Hf6ZnAg5 (Cmm2)

This crystal was built from HfCu (P4/nmm; itself a constructed crystal) by replacing 83.3% of the Cu by Ag in an ordered pattern, then replacing Cu by Zn.

Method
The DFT code relaxed the cell in r2SCAN, with the DFT code's soft PAW datasets, plane waves to 500 eV, Gaussian smearing of 0.1 eV. A copy was also relaxed with the hybrid HSE06, PBEsol and the machine-learned potential PET-OMat-S.

Computing times, on virtual CPUs of a shared AMD EPYC server
Method | k-points | One run
r2SCAN | 7×5×7 | 2.2 min on 2 CPUs
PBEsol | 7×5×7 | 2.3 min on 1 CPU
r2SCAN+rVV10 | 7×5×7 | 75 s on 2 CPUs
HSE06 | 7×5×7 | 89 s on 16 CPUs
PET-OMat-S | n/a | under 1 s on 1 CPU
One run is the wall time to compute the 12-atom cell from scratch, at fixed geometry with those k-points, plus any analysis of its bands, orbitals and charges, which differs between methods.

HSE06 tends to make a metal's bands too wide and its moments too large, so a GGA is often nearer to measurement. The density of states is a broadened average over interpolated bands, and can be 20% or more from the value at the Fermi level itself.

Structure
The crystal is orthorhombic (Cmm2). Its primitive cell in extended XYZ format, in Å:
12
Lattice="-3.4023 -3.4023 0 0 0 -6.6068 6.8067 -3.4045 0" pbc="T T T"
Ag -1.663 -3.44 -2.575
Ag 5.068 -3.367 -2.575
Ag 1.702 -3.403 -2.588
Ag 3.415 -5.117 -4.057
Ag -0.011 -1.69 -4.057
Zn 3.403 -1.702 -4.013
Hf -1.697 -3.407 -5.663
Hf 5.101 -3.4 -5.663
Hf 1.702 -3.403 -5.656
Hf 3.411 -5.113 -0.94
Hf 3.403 -1.702 -0.917
Hf -0.007 -1.694 -0.94

Stability
At 0 K, r2SCAN finds no imaginary vibration at the zone centre.

Properties
Property | r2SCAN | HSE06 | PBEsol | PET-OMat-S
Formation energy (eV/atom) | −0.114 | −0.113 | −0.144 | −0.139
Volume per atom (Å³) | 19.13 | 19.45 | 18.66 | 19.45
Bulk modulus (GPa) | n/a | n/a | 130 | 112
Density of states within 0.4 eV of E_F (states/eV per atom) | 0.45 | 0.39 | 0.49 | n/a
Shear modulus (GPa) | n/a | n/a | 52 | 54
Debye temperature from elasticity (K) | n/a | n/a | 258 | 264
Highest phonon at Γ (cm⁻¹) | 168 | n/a | 170 | 164

It has no band gap in r2SCAN. It has none in HSE06 either.